Relaxed point defects in Mn2SiP4O14 (C2/c)

Each is one defect in a periodic cell, named by the atoms that it adds and removes. Nearby atoms may have rearranged, and its site needn't be the most stable one. Unless it was free, the lattice is the bulk crystal's, which may come from another functional.

One interstitial H atom (HMn4O28P8Si2, net moment 1 μB), relaxed in r2SCAN+U with the lattice free:
43
Lattice="0.0049 -5.0911 0.0199 -8.6007 -2.5371 -0.0295 -14.327 -10.1207 -12.134" pbc="T T T"
O -21.408 -13.737 -11.973
O -17.875 -15.358 -11.552
P -16.866 -14.335 -11.099
O -20.893 -15.886 -10.719
O -17.38 -13.035 -10.604
Mn -19.11 -11.859 -10.589
P -12.631 -11.914 -10.523
O -15.892 -9.841 -10.061
O -14.103 -11.782 -9.993
O -11.676 -11.083 -9.687
Si -15.069 -10.837 -9.112
O -18.498 -11.097 -8.582
O -16.074 -11.815 -8.317
O -14.224 -9.943 -8.085
P -17.534 -11.93 -7.76
Mn -11.048 -11.89 -7.671
O -12.759 -7.992 -7.657
O -9.269 -10.826 -7.543
P -13.218 -9.285 -7.089
O -12.176 -10.277 -6.64
O -8.741 -8.663 -6.323
H -14.98 -11.516 -6.078
O -14.187 -9.021 -5.842
O -10.76 -7.452 -5.506
P -9.698 -8.427 -5.068
O -10.131 -9.727 -4.497
O -13.591 -6.925 -4.519
Mn -11.84 -5.832 -4.474
P -5.377 -5.817 -4.378
O -8.696 -7.744 -4.087
O -6.848 -5.911 -3.846
O -4.438 -6.688 -3.566
Si -7.847 -6.884 -3.037
O -11.229 -6.653 -2.46
O -7.03 -7.894 -2.097
O -8.807 -5.941 -2.146
Mn -3.813 -5.871 -1.567
P -10.283 -5.813 -1.623
O -5.551 -4.706 -1.535
O -2.028 -1.841 -1.439
P -6.057 -3.398 -1.053
O -5.042 -2.376 -0.607
O -1.51 -3.982 -0.171
